Relaxed structures from a DFT study of these cases:
- Mo(CO)6 adsorbed on a full inhibitor layer of butyltrihydroxysilane (bound by Si(nBu)(OH)3 + NH2* → SiC4H11O3* + NH3; 3.4 per nm²) on amorphous Si3N4 with 4.3 NH2 and 4.3 NH per nm²
- the reaction [C4H11O3Si]* + Mo(CO)6 → [C4H11O3Si]Mo(CO)5* + CO at a full inhibitor layer of butyltrihydroxysilane (bound by Si(nBu)(OH)3 + NH2* → SiC4H11O3* + NH3; 3.4 per nm²) on amorphous Si3N4 with 4.3 NH2 and 4.3 NH per nm²
- the reaction Mo(CO)6 → Mo(CO)5* + CO at a full inhibitor layer of butyltrihydroxysilane (bound by Si(nBu)(OH)3 + NH2* → SiC4H11O3* + NH3; 3.4 per nm²) on amorphous Si3N4 with 4.3 NH2 and 4.3 NH per nm²
- the reaction Mo(CO)6 → MoC6O6(NH2)* (in which the surface's Si-N bond parts, with what it took from the surface in brackets) at a full inhibitor layer of butyltrihydroxysilane (bound by Si(nBu)(OH)3 + NH2* → SiC4H11O3* + NH3; 3.4 per nm²) on amorphous Si3N4 with 4.3 NH2 and 4.3 NH per nm²
- Mo(CO)6 adsorbed on a full inhibitor layer of butyltrihydroxysilane (bound by Si(nBu)(OH)3 + NH2* → SiC4H11O3* + NH3; 3.4 per nm²), less one molecule per cell, on amorphous Si3N4 with 4.3 NH2 and 4.3 NH per nm²
- the reaction [C4H11O3Si]* + Mo(CO)6 → [C4H11O3Si]Mo(CO)5* + CO at a full inhibitor layer of butyltrihydroxysilane (bound by Si(nBu)(OH)3 + NH2* → SiC4H11O3* + NH3; 3.4 per nm²), less one molecule per cell, on amorphous Si3N4 with 4.3 NH2 and 4.3 NH per nm²
- the reaction Mo(CO)6 → Mo(CO)5* + CO at a full inhibitor layer of butyltrihydroxysilane (bound by Si(nBu)(OH)3 + NH2* → SiC4H11O3* + NH3; 3.4 per nm²), less one molecule per cell, on amorphous Si3N4 with 4.3 NH2 and 4.3 NH per nm²
- the reaction Mo(CO)6 → MoC6O6(NH2)* (in which the surface's Si-N bond parts, with what it took from the surface in brackets) at a full inhibitor layer of butyltrihydroxysilane (bound by Si(nBu)(OH)3 + NH2* → SiC4H11O3* + NH3; 3.4 per nm²), less one molecule per cell, on amorphous Si3N4 with 4.3 NH2 and 4.3 NH per nm²

They can include metastable forms and reference structures, such as a clean host or a free molecule. Learned potentials proposed many of the starting structures, and made any amorphous part.

A slab (C22H64MoN42O18Si35), relaxed in r2SCAN+rVV10 with the first 39 atoms held:
182
Lattice="10.7284 0 0 0.5929 10.8538 0 0 0 32.5" pbc="T T F"
H 2.188 4.547 6
H 5.754 2.33 6.18
H 10.494 4.261 6.169
H 3.997 7.335 6.398
H 6.981 8.052 6.418
H 3.483 2.948 6.589
H 6.258 10.457 6.727
H 5.228 4.859 6.786
Si 1.007 4.577 6.898
H 1.956 8.568 7.009
H 10.335 1.802 7.179
N 3.734 6.919 7.282
Si 5.192 1.868 7.478
N 3.711 2.662 7.536
N 8.811 6.255 7.483
H 2.967 10.382 7.474
N 5.474 0.144 7.553
H 8.732 0.884 7.606
H 11.187 8.916 7.608
N 0.959 6.191 7.706
Si 7.428 7.49 7.714
N 8.138 0.096 7.828
Si 4.791 5.75 7.882
Si 2.231 7.385 7.867
N 10.335 8.554 8.019
N 1.193 3.546 8.275
Si 10.277 6.88 8.401
N 3.258 10.443 8.433
Si 10.619 2.415 8.501
N 6.178 6.616 8.522
Si 6.697 0.455 8.707
N 6.376 2.136 8.839
Si 2.889 3.427 8.774
Si 9.291 9.658 8.783
Si 8.696 4.95 8.914
N 7.897 8.588 8.904
N 9.094 3.269 8.985
N 3.942 4.813 9.137
N 2.371 7.853 9.543
Si 2.266 0.796 9.619
N 0.548 1.145 9.558
Si 3.483 9.259 9.632
Si 7.493 3.03 9.84
N 9.781 5.978 9.784
N 7.275 4.746 9.895
N 3.082 2.267 10.004
N 4.98 8.634 9.991
Si 6.63 8.937 10.019
Si 6.415 6.2 10.22
N 7.106 10.539 10.335
N 9.651 10.54 10.296
Si 3.932 5.069 10.828
N 3.408 10.55 10.816
Si 10.527 0.28 10.887
Si 1.993 7.051 11.093
N 5.003 6.269 11.231
N 6.943 7.639 11.155
N 2.311 5.326 11.291
Si 10.022 5.749 11.441
N 7.764 2.448 11.453
Si 8.435 10.34 11.491
Si 3.649 2.447 11.637
N 4.651 3.781 11.643
Si 4.791 7.94 11.626
N 0.971 9.687 11.593
N 0.401 7.042 11.712
N 10.495 4.1 11.752
N 3.072 7.974 12.147
N 4.727 1.249 12.209
N 10.467 1.358 12.264
Si 9.405 2.778 12.282
Si 1.397 4.242 12.333
N 8.994 8.85 12.285
Si 4.35 10.709 12.282
Si 10.655 8.552 12.355
Si 6.439 1.741 12.528
N 8.718 6.042 12.508
Si 7.939 7.531 12.542
N 2.197 2.712 12.575
H 5.007 4.066 12.552
N 5.192 9.276 12.676
Si 2.158 9.354 12.801
N 7.324 0.327 12.874
Si 1.249 1.409 13.22
H 8.55 5.332 13.22
H 6.052 9.372 13.191
N 2.895 10.837 13.319
O 6.262 2.731 13.799
O 1.218 4.941 13.812
N 0.88 8.731 13.841
H 8.025 10.736 13.78
N 9.044 3.278 13.881
H 3.453 6.653 13.871
O 7.139 7.705 13.946
H 9.864 3.634 14.359
H 1.025 7.922 14.434
H 8.562 2.632 14.496
O 3.557 5.995 14.58
O 0.846 1.793 14.766
H 11.065 9.857 14.912
Si 2.186 5.26 15.085
Si 6.063 2.6 15.431
H 1.992 3.106 15.419
Si 7.506 8.137 15.487
O 8.086 9.684 15.486
H 9.048 9.878 15.575
O 10.685 10.524 15.574
O 2.613 3.8 15.719
H 7.401 4.552 15.726
H 5.714 4.997 15.696
O 4.59 1.985 15.77
H 3.89 2.671 15.78
H 5.169 7.682 15.815
H 7.085 0.606 15.928
H 0.382 6.735 15.859
O 8.697 7.102 15.92
O 7.193 1.568 16.001
Si 0.373 0.859 16.066
C 6.419 4.273 16.127
H 2.573 0.375 16.197
C 1.234 6.244 16.345
H 5.512 10.211 16.359
H 2.473 8.022 16.522
C 5.942 8.078 16.484
O 1.756 0.253 16.693
H 9.574 2.611 16.722
H 8.876 6.992 16.858
H 0.771 5.511 17.019
C 5.491 9.407 17.105
C 2.026 7.262 17.176
C 10.204 1.913 17.288
H 6.047 7.324 17.274
H 4.447 9.321 17.423
C 6.421 4.377 17.657
H 2.869 6.767 17.673
H 11.109 8.53 17.72
H 9.487 1.283 17.827
H 1.155 3.214 17.77
H 4.44 5.186 17.775
H 6.945 5.292 17.957
H 7.38 9.916 18.017
H 4.506 3.462 18.057
H 6.996 3.55 18.091
H 5.297 1.079 18.222
C 1.166 7.956 18.229
C 0.346 2.683 18.286
C 5.025 4.402 18.27
C 6.328 9.818 18.312
H 9.781 4.393 18.413
H 2.463 9.653 18.565
H 0.656 7.188 18.824
C 5.255 0.263 18.946
O 8.603 7.001 18.888
H 0.843 1.976 18.96
H 6.287 9.004 19.046
C 10.263 3.686 19.101
C 1.969 8.873 19.143
H 4.218 0.171 19.282
H 9.446 3.16 19.608
H 1.197 4.98 19.63
H 2.728 8.309 19.693
H 5.864 0.543 19.808
C 5.056 4.651 19.771
C 8.663 7.464 19.934
H 1.33 9.366 19.879
H 5.525 5.613 19.998
C 0.377 4.443 20.117
H 4.052 4.661 20.202
H 5.63 3.875 20.285
O 8.957 0.206 20.38
H 10.508 5.173 20.668
H 0.821 3.761 20.847
C 9.278 10.079 20.895
Mo 8.786 8.291 21.789
C 6.789 8.792 21.758
O 5.68 9.058 21.778
C 10.766 7.746 21.931
O 1.124 7.42 22.053
C 8.276 6.475 22.604
O 7.996 5.455 23.034
C 8.934 9.151 23.658
O 9.019 9.629 24.689

A slab (C22H64MoN42O18Si35), relaxed in r2SCAN+rVV10 with the first 39 atoms held:
182
Lattice="10.7284 0 0 0.5929 10.8538 0 0 0 32.5" pbc="T T F"
H 2.188 4.547 6
H 5.754 2.33 6.18
H 10.494 4.261 6.169
H 3.997 7.335 6.398
H 6.981 8.052 6.418
H 3.483 2.948 6.589
H 6.258 10.457 6.727
H 5.228 4.859 6.786
Si 1.007 4.577 6.898
H 1.956 8.568 7.009
H 10.335 1.802 7.179
N 3.734 6.919 7.282
Si 5.192 1.868 7.478
N 3.711 2.662 7.536
N 8.811 6.255 7.483
H 2.967 10.382 7.474
N 5.474 0.144 7.553
H 8.732 0.884 7.606
H 11.187 8.916 7.608
N 0.959 6.191 7.706
Si 7.428 7.49 7.714
N 8.138 0.096 7.828
Si 4.791 5.75 7.882
Si 2.231 7.385 7.867
N 10.335 8.554 8.019
N 1.193 3.546 8.275
Si 10.277 6.88 8.401
N 3.258 10.443 8.433
Si 10.619 2.415 8.501
N 6.178 6.616 8.522
Si 6.697 0.455 8.707
N 6.376 2.136 8.839
Si 2.889 3.427 8.774
Si 9.291 9.658 8.783
Si 8.696 4.95 8.914
N 7.897 8.588 8.904
N 9.094 3.269 8.985
N 3.942 4.813 9.137
N 2.371 7.853 9.543
Si 2.262 0.796 9.613
N 0.547 1.145 9.554
Si 3.483 9.256 9.628
Si 7.49 3.032 9.841
N 9.782 5.979 9.787
N 7.275 4.748 9.895
N 3.083 2.264 10.001
N 4.98 8.631 9.987
Si 6.629 8.937 10.018
Si 6.416 6.203 10.222
N 7.104 10.54 10.337
N 9.652 10.538 10.293
Si 3.932 5.07 10.83
N 3.405 10.551 10.806
Si 10.523 0.286 10.887
Si 2 7.055 11.1
N 5.005 6.267 11.232
N 6.937 7.645 11.164
N 2.318 5.33 11.307
Si 10.03 5.754 11.447
N 7.753 2.458 11.459
Si 8.439 10.327 11.487
Si 3.639 2.447 11.634
N 4.653 3.775 11.64
Si 4.8 7.941 11.629
N 0.973 9.699 11.602
N 0.409 7.047 11.72
N 10.507 4.109 11.765
N 3.077 7.99 12.145
N 4.716 1.251 12.234
N 10.453 1.37 12.252
Si 9.404 2.795 12.286
N 9 8.845 12.281
Si 4.34 10.702 12.26
Si 1.409 4.245 12.365
Si 10.663 8.557 12.365
Si 6.445 1.729 12.518
H 5.014 4.065 12.543
N 8.724 6.047 12.513
N 2.201 2.703 12.579
Si 7.941 7.533 12.554
N 5.196 9.284 12.672
Si 2.159 9.365 12.813
N 7.307 0.304 12.866
H 6.101 9.436 13.089
Si 1.229 1.414 13.226
H 8.562 5.327 13.219
N 2.905 10.853 13.313
O 6.267 2.677 13.83
O 1.256 4.895 13.849
N 0.886 8.743 13.848
H 8.073 10.753 13.781
N 9.016 3.323 13.87
H 3.261 6.819 13.865
O 7.139 7.719 13.952
H 9.84 3.586 14.4
H 8.405 2.769 14.452
H 1.042 7.95 14.458
H 3.965 1.472 14.6
O 0.767 1.769 14.738
O 3.357 6.285 14.673
H 11.089 9.867 14.993
Si 2.08 5.384 15.176
O 4.249 1.923 15.407
Si 5.819 2.489 15.403
Si 7.349 8.262 15.485
O 8.117 9.727 15.465
H 9.079 9.876 15.619
H 3.138 3.406 15.687
H 5.216 4.8 15.712
H 10.807 6.734 15.681
H 5.136 9.263 15.695
O 10.715 10.495 15.682
H 6.936 0.525 15.934
Si 0.351 0.911 16.084
O 6.833 1.47 16.149
O 2.631 4.144 16.062
H 6.88 4.529 16.173
O 8.281 7.116 16.18
C 5.87 4.109 16.259
C 0.885 6.287 16.274
H 5.149 7.627 16.3
C 5.725 8.559 16.299
H 2.556 0.821 16.484
O 1.753 0.338 16.711
H 9.482 2.638 16.725
H 1.994 8.118 16.672
H 0.375 5.508 16.859
H 8.425 7.121 17.13
C 1.476 7.329 17.231
C 10.146 1.964 17.281
H 10.388 8.436 17.497
H 1.045 3.344 17.67
C 5.443 4.045 17.734
H 4.258 5.818 17.71
C 5.893 9.106 17.724
H 6.352 10.101 17.685
H 9.471 1.313 17.85
H 4.566 3.399 17.853
H 2.244 6.86 17.859
H 3.861 9.776 17.93
H 5.939 6.1 18.112
C 11.148 7.962 18.13
C 0.306 2.767 18.237
H 6.245 3.589 18.325
C 5.099 5.421 18.289
H 6.594 8.477 18.291
H 9.65 4.386 18.501
C 4.585 9.188 18.5
H 4.159 8.183 18.582
H 1.482 9.801 18.552
H 10.645 7.163 18.686
H 0.884 2.075 18.86
C 10.243 3.712 19.132
C 0.991 8.991 19.095
O 8.16 6.52 19.238
H 1.121 5.13 19.481
H 9.519 3.137 19.722
H 10.939 9.429 19.724
C 4.745 5.397 19.768
H 1.734 8.536 19.754
H 5.16 10.81 19.819
C 4.774 9.79 19.885
H 3.908 4.719 19.958
C 0.414 4.523 20.054
H 4.457 6.386 20.133
C 8.233 6.866 20.328
H 5.589 5.05 20.371
H 3.838 9.819 20.445
H 5.492 9.206 20.468
H 0.997 3.869 20.708
H 10.566 5.196 20.692
O 8.24 10.508 21.169
C 8.281 9.442 21.573
C 10.435 7.549 22.155
O 0.847 7.561 22.15
Mo 8.381 7.503 22.26
C 6.34 7.426 22.513
O 5.217 7.374 22.706
C 8.499 5.544 22.868
O 8.571 4.449 23.182
C 8.529 8.168 24.204
O 8.611 8.54 25.279

A slab (C22H64MoN42O18Si35), relaxed in r2SCAN+rVV10 with the first 39 atoms held:
182
Lattice="10.7284 0 0 0.5929 10.8538 0 0 0 32.5" pbc="T T F"
H 2.188 4.547 6
H 5.754 2.33 6.18
H 10.494 4.261 6.169
H 3.997 7.335 6.398
H 6.981 8.052 6.418
H 3.483 2.948 6.589
H 6.258 10.457 6.727
H 5.228 4.859 6.786
Si 1.007 4.577 6.898
H 1.956 8.568 7.009
H 10.335 1.802 7.179
N 3.734 6.919 7.282
Si 5.192 1.868 7.478
N 3.711 2.662 7.536
N 8.811 6.255 7.483
H 2.967 10.382 7.474
N 5.474 0.144 7.553
H 8.732 0.884 7.606
H 11.187 8.916 7.608
N 0.959 6.191 7.706
Si 7.428 7.49 7.714
N 8.138 0.096 7.828
Si 4.791 5.75 7.882
Si 2.231 7.385 7.867
N 10.335 8.554 8.019
N 1.193 3.546 8.275
Si 10.277 6.88 8.401
N 3.258 10.443 8.433
Si 10.619 2.415 8.501
N 6.178 6.616 8.522
Si 6.697 0.455 8.707
N 6.376 2.136 8.839
Si 2.889 3.427 8.774
Si 9.291 9.658 8.783
Si 8.696 4.95 8.914
N 7.897 8.588 8.904
N 9.094 3.269 8.985
N 3.942 4.813 9.137
N 2.371 7.853 9.543
Si 2.266 0.796 9.618
N 0.547 1.147 9.56
Si 3.482 9.259 9.632
Si 7.492 3.031 9.843
N 9.782 5.978 9.785
N 7.276 4.748 9.896
N 3.083 2.266 10.002
N 4.979 8.633 9.989
Si 6.628 8.936 10.017
Si 6.414 6.201 10.22
N 7.105 10.538 10.333
N 9.651 10.54 10.295
Si 3.932 5.069 10.828
N 3.407 10.551 10.814
Si 10.524 0.282 10.889
Si 1.996 7.052 11.095
N 5.003 6.269 11.232
N 6.938 7.642 11.16
N 2.312 5.326 11.289
Si 10.025 5.751 11.442
N 7.76 2.457 11.461
Si 8.435 10.334 11.487
Si 3.649 2.445 11.634
N 4.65 3.781 11.646
Si 4.793 7.942 11.628
N 0.968 9.691 11.6
N 0.404 7.042 11.715
N 10.495 4.102 11.758
N 3.074 7.979 12.145
N 4.728 1.247 12.204
N 10.46 1.361 12.267
Si 9.401 2.784 12.289
Si 1.401 4.241 12.333
N 8.995 8.845 12.279
Si 4.347 10.709 12.279
Si 10.656 8.551 12.36
Si 6.437 1.736 12.529
N 8.721 6.044 12.512
Si 7.938 7.531 12.547
N 2.196 2.707 12.57
H 5.002 4.066 12.555
N 5.192 9.278 12.681
Si 2.158 9.351 12.803
N 7.313 0.315 12.866
H 6.084 9.411 13.129
Si 1.247 1.405 13.214
H 8.536 5.312 13.198
N 2.893 10.837 13.313
O 6.265 2.709 13.817
O 1.235 4.937 13.812
N 0.885 8.723 13.846
H 8.072 10.747 13.776
N 9.035 3.293 13.89
H 3.503 6.634 14.013
O 7.146 7.704 13.959
H 9.87 3.599 14.379
H 1.04 7.904 14.423
H 8.518 2.668 14.496
O 3.566 5.942 14.689
O 0.841 1.778 14.761
H 11.134 9.821 14.989
Si 2.165 5.218 15.123
Si 5.985 2.513 15.432
H 1.925 3.069 15.43
O 8.217 9.726 15.388
H 5.886 4.947 15.537
Si 7.517 8.241 15.47
H 9.169 9.895 15.588
O 4.506 1.853 15.668
H 3.815 2.547 15.715
O 2.567 3.741 15.738
O 10.787 10.48 15.674
H 11.092 6.731 15.848
H 7.126 0.559 15.868
H 5.291 9.082 15.857
O 7.137 1.52 16.018
H 2.723 0.428 16.106
Si 0.498 0.824 16.087
O 8.665 7.288 16.137
C 6.189 4.168 16.246
H 8.474 6.362 16.306
H 7.268 4.286 16.407
C 1.148 6.158 16.357
C 5.961 8.428 16.433
H 5.431 7.472 16.518
O 1.921 0.201 16.593
H 2.403 7.871 16.815
H 0.588 5.395 16.917
H 9.424 2.1 17.125
H 4.348 4.336 17.349
C 10.471 1.896 17.381
H 0.268 2.861 17.355
C 1.882 7.067 17.35
C 5.421 4.335 17.566
H 6.838 9.946 17.709
H 10.885 8.251 17.832
C 6.228 9.041 17.815
H 2.662 6.502 17.877
H 4.325 10.02 17.941
H 5.637 5.32 18.003
H 5.643 2.266 18.139
O 8.816 5.11 18.129
C 0.923 7.68 18.369
H 6.833 8.344 18.409
C 5.695 3.252 18.61
C 4.957 9.387 18.572
H 4.385 8.472 18.747
C 10.576 1.31 18.795
H 9.988 0.387 18.861
H 0.393 6.864 18.878
H 2.124 9.397 18.9
H 0.886 1.023 18.995
H 6.721 3.347 18.984
C 8.585 5.519 19.174
H 3.69 3.081 19.397
C 1.618 8.565 19.393
H 5.158 0.191 19.715
H 9.063 2.53 19.713
H 10.68 3.215 19.773
C 4.698 3.298 19.762
C 10.117 2.279 19.879
C 5.231 10.1 19.889
H 2.367 8.003 19.957
H 0.908 8.987 20.108
O 8.969 9.198 20.122
H 4.667 4.283 20.232
H 4.305 10.321 20.424
H 4.938 2.566 20.534
C 8.741 8.13 20.451
H 5.86 9.498 20.55
O 5.175 6.8 20.564
C 6.289 6.604 20.72
Mo 8.276 6.22 21.067
C 10.311 1.715 21.28
H 9.705 0.818 21.426
H 0.627 1.442 21.443
C 10.255 5.802 21.455
C 7.706 4.341 21.678
O 0.623 5.563 21.664
O 7.354 3.313 22.025
H 10.032 2.433 22.053
C 8.069 6.905 22.998
O 7.97 7.281 24.07

A slab (C16H64N42O12Si35), relaxed in r2SCAN+rVV10 with the first 39 atoms held:
169
Lattice="10.7284 0 0 0.5929 10.8538 0 0 0 27.5" pbc="T T F"
H 2.188 4.547 6
H 5.754 2.33 6.18
H 10.494 4.261 6.169
H 3.997 7.335 6.398
H 6.981 8.052 6.417
H 3.483 2.948 6.589
H 6.258 10.457 6.727
H 5.228 4.859 6.786
Si 1.007 4.577 6.898
H 1.956 8.568 7.009
H 10.335 1.802 7.178
N 3.734 6.919 7.282
Si 5.192 1.868 7.478
N 3.711 2.662 7.536
N 8.811 6.255 7.483
H 2.967 10.382 7.474
N 5.474 0.144 7.553
H 8.732 0.884 7.605
H 11.187 8.916 7.608
N 0.959 6.191 7.706
Si 7.428 7.49 7.714
N 8.138 0.096 7.828
Si 4.791 5.75 7.882
Si 2.231 7.385 7.867
N 10.335 8.554 8.019
N 1.193 3.546 8.275
Si 10.277 6.88 8.401
N 3.258 10.443 8.433
Si 10.619 2.415 8.501
N 6.178 6.616 8.522
Si 6.697 0.455 8.707
N 6.376 2.136 8.839
Si 2.889 3.427 8.774
Si 9.291 9.658 8.783
Si 8.696 4.95 8.914
N 7.897 8.588 8.904
N 9.094 3.269 8.985
N 3.942 4.813 9.137
N 2.371 7.853 9.543
Si 2.265 0.795 9.619
N 0.547 1.144 9.557
Si 3.483 9.259 9.632
Si 7.494 3.029 9.839
N 9.779 5.981 9.784
N 7.276 4.747 9.896
N 3.082 2.266 10.002
N 4.981 8.634 9.993
Si 6.631 8.936 10.021
Si 6.415 6.201 10.222
N 7.106 10.539 10.336
N 9.651 10.537 10.298
Si 3.931 5.069 10.827
N 3.406 10.55 10.817
Si 10.527 0.278 10.887
Si 1.993 7.051 11.093
N 5.002 6.269 11.231
N 6.939 7.642 11.165
N 2.31 5.325 11.285
N 7.767 2.444 11.447
Si 10.021 5.748 11.44
Si 8.435 10.342 11.494
Si 3.648 2.444 11.635
N 4.648 3.78 11.641
Si 4.796 7.94 11.63
N 0.971 9.684 11.593
N 10.491 4.095 11.736
N 0.4 7.041 11.712
N 3.073 7.974 12.149
N 4.727 1.249 12.211
N 10.467 1.354 12.263
Si 9.405 2.775 12.278
Si 1.393 4.234 12.317
N 8.991 8.851 12.292
Si 4.348 10.709 12.283
Si 10.653 8.55 12.356
Si 6.439 1.746 12.525
H 5.013 4.06 12.547
N 8.721 6.041 12.511
N 2.193 2.706 12.569
Si 7.94 7.53 12.555
N 5.191 9.276 12.685
Si 2.156 9.353 12.803
N 7.321 0.331 12.874
Si 1.246 1.406 13.222
H 8.545 5.323 13.213
H 6.075 9.401 13.153
N 2.895 10.836 13.321
O 6.269 2.757 13.778
O 1.205 4.93 13.792
N 0.876 8.735 13.842
H 8.007 10.742 13.783
N 9.053 3.277 13.878
H 3.39 6.694 13.867
O 7.149 7.693 13.966
H 9.875 3.641 14.347
H 1.023 7.939 14.45
H 8.584 2.629 14.501
O 3.493 6.065 14.603
O 0.845 1.781 14.772
H 10.99 9.874 14.874
Si 2.15 5.264 15.076
Si 6.097 2.675 15.416
H 2.013 3.106 15.413
Si 7.444 8.197 15.502
O 8.012 9.747 15.489
H 8.978 9.942 15.547
O 10.595 10.557 15.508
H 5.75 5.081 15.6
O 2.63 3.812 15.688
H 7.437 4.635 15.676
H 11.018 6.677 15.749
H 5.092 7.755 15.734
O 4.642 2.043 15.786
H 3.923 2.707 15.783
H 7.096 0.703 15.963
Si 0.343 0.823 16.044
O 7.244 1.662 15.992
O 8.632 7.192 16.024
H 2.489 0.156 16.085
C 6.446 4.37 16.064
C 1.103 6.187 16.299
H 5.393 10.269 16.319
C 5.843 8.141 16.434
O 1.693 0.105 16.624
H 2.35 7.935 16.639
H 9.57 2.548 16.84
H 0.587 5.429 16.905
H 9.017 7.348 16.89
C 5.365 9.459 17.059
C 1.792 7.194 17.225
H 5.92 7.377 17.217
C 10.271 1.867 17.337
H 4.315 9.355 17.355
H 10.877 8.543 17.498
H 1.231 3.209 17.61
C 6.417 4.519 17.591
H 4.458 5.385 17.647
H 2.538 6.683 17.846
H 4.468 3.66 17.938
H 6.954 5.433 17.875
H 9.633 1.222 17.954
H 7.223 9.998 18.015
H 6.963 3.693 18.063
C 0.801 7.923 18.128
H 5.119 1.138 18.187
C 0.516 2.65 18.224
C 5.005 4.586 18.164
C 6.166 9.879 18.286
H 9.907 4.297 18.57
H 10.889 7.181 18.625
H 2.112 9.547 18.691
H 1.123 1.951 18.809
C 5.055 0.317 18.904
H 6.126 9.068 19.024
H 4.005 0.214 19.19
C 10.544 3.627 19.162
C 1.48 8.799 19.172
H 1.471 5.013 19.336
C 4.994 4.838 19.664
H 5.622 0.593 19.795
H 9.864 3.076 19.822
H 2.106 8.195 19.835
H 0.749 9.323 19.792
H 5.497 5.777 19.909
C 0.801 4.443 19.987
H 3.976 4.892 20.056
H 5.512 4.037 20.197
H 1.425 3.793 20.605
H 0.295 5.149 20.647

A slab (C16H64N42O12Si35), relaxed in r2SCAN+rVV10 with the first 39 atoms held:
169
Lattice="10.7284 0 0 0.5929 10.8538 0 0 0 27.5" pbc="T T F"
H 2.188 4.547 6
H 5.754 2.33 6.18
H 10.494 4.261 6.169
H 3.997 7.335 6.398
H 6.981 8.052 6.417
H 3.483 2.948 6.589
H 6.258 10.457 6.727
H 5.228 4.859 6.786
Si 1.007 4.577 6.898
H 1.956 8.568 7.009
H 10.335 1.802 7.178
N 3.734 6.919 7.282
Si 5.192 1.868 7.478
N 3.711 2.662 7.536
N 8.811 6.255 7.483
H 2.967 10.382 7.474
N 5.474 0.144 7.553
H 8.732 0.884 7.605
H 11.187 8.916 7.608
N 0.959 6.191 7.706
Si 7.428 7.49 7.714
N 8.138 0.096 7.828
Si 4.791 5.75 7.882
Si 2.231 7.385 7.867
N 10.335 8.554 8.019
N 1.193 3.546 8.275
Si 10.277 6.88 8.401
N 3.258 10.443 8.433
Si 10.619 2.415 8.501
N 6.178 6.616 8.522
Si 6.697 0.455 8.707
N 6.376 2.136 8.839
Si 2.889 3.427 8.774
Si 9.291 9.658 8.783
Si 8.696 4.95 8.914
N 7.897 8.588 8.904
N 9.094 3.269 8.985
N 3.942 4.813 9.137
N 2.371 7.853 9.543
N 0.549 1.144 9.55
Si 2.266 0.796 9.615
Si 3.481 9.259 9.633
Si 7.489 3.032 9.843
N 9.78 5.981 9.787
N 7.276 4.749 9.896
N 3.087 2.263 9.996
N 4.98 8.636 9.992
Si 6.629 8.937 10.018
Si 6.416 6.203 10.223
N 7.106 10.539 10.334
N 9.65 10.542 10.288
Si 3.932 5.068 10.829
N 3.4 10.552 10.818
Si 10.521 0.287 10.877
Si 1.999 7.048 11.094
N 5.004 6.268 11.232
N 6.932 7.648 11.173
N 2.316 5.325 11.296
Si 10.027 5.753 11.447
N 7.75 2.458 11.462
Si 8.439 10.331 11.483
Si 3.649 2.441 11.629
N 4.651 3.778 11.645
Si 4.802 7.942 11.631
N 0.969 9.696 11.588
N 0.41 7.043 11.719
N 10.501 4.106 11.759
N 3.076 7.982 12.14
N 4.732 1.243 12.191
N 10.451 1.367 12.242
Si 9.399 2.791 12.283
Si 1.407 4.235 12.346
N 9.003 8.847 12.272
Si 4.349 10.708 12.277
Si 10.662 8.556 12.356
Si 6.434 1.725 12.522
N 8.723 6.049 12.516
N 2.197 2.694 12.556
H 5.009 4.065 12.551
Si 7.945 7.538 12.558
N 5.191 9.279 12.688
Si 2.158 9.357 12.788
N 7.303 0.3 12.864
H 6.104 9.433 13.089
Si 1.231 1.412 13.207
H 8.566 5.329 13.223
N 2.899 10.834 13.326
O 6.267 2.671 13.837
O 1.262 4.884 13.833
N 0.888 8.74 13.84
H 8.093 10.762 13.78
N 9.021 3.318 13.871
H 3.26 6.79 13.875
O 7.174 7.741 13.976
H 9.851 3.564 14.399
H 1.06 7.925 14.417
H 8.414 2.76 14.453
O 0.75 1.75 14.716
O 3.35 6.272 14.693
H 11.133 9.833 15.044
Si 2.092 5.329 15.168
O 4.319 1.903 15.377
Si 5.863 2.495 15.419
Si 7.448 8.305 15.491
O 8.209 9.774 15.459
H 3.074 10.741 15.477
H 3.17 3.358 15.596
H 9.167 9.924 15.631
H 5.296 4.829 15.692
H 10.924 6.799 15.724
H 5.269 9.333 15.757
O 10.837 10.465 15.77
H 7.015 0.559 15.943
O 2.655 4.068 16.015
Si 0.602 0.816 16.059
H 3.935 1.407 16.111
H 6.963 4.542 16.146
O 6.894 1.496 16.179
C 5.948 4.137 16.241
O 8.415 7.182 16.179
O 2.103 0.176 16.327
C 0.899 6.186 16.299
H 5.242 7.673 16.291
C 5.837 8.592 16.336
H 10.997 5.395 16.731
H 8.886 7.393 16.99
H 2.186 7.784 17
H 9.771 2.201 17.273
C 1.531 7.011 17.421
C 10.789 1.846 17.479
H 0.706 2.733 17.491
C 5.526 4.09 17.715
H 4.61 6.018 17.725
H 10.666 8.413 17.737
H 4.572 3.558 17.816
C 6.006 9.071 17.784
H 6.52 10.04 17.794
H 2.178 6.367 18.03
H 4.016 9.854 17.98
H 6.299 6.033 18.196
H 6.264 3.521 18.292
C 5.36 5.479 18.315
C 0.502 7.679 18.329
H 6.66 8.379 18.333
C 4.688 9.196 18.539
H 4.2 8.216 18.564
H 10.518 6.92 18.681
H 10.18 0.258 18.817
C 0.105 1.138 18.836
H 1.117 0.759 19.021
H 1.835 9.15 19.184
C 1.14 8.379 19.521
H 9.41 2.414 19.813
C 4.943 5.454 19.778
H 3.992 4.929 19.902
H 5.32 10.718 19.949
C 10.424 2.04 19.993
H 0.348 2.92 20.005
C 4.874 9.72 19.956
H 1.703 7.668 20.131
H 4.822 6.462 20.181
H 11.124 8.857 20.16
H 5.687 4.938 20.391
H 5.534 9.069 20.535
H 3.923 9.785 20.488
C 10.485 1.33 21.338
H 9.81 0.472 21.358
H 0.765 0.96 21.538
H 10.205 1.993 22.158
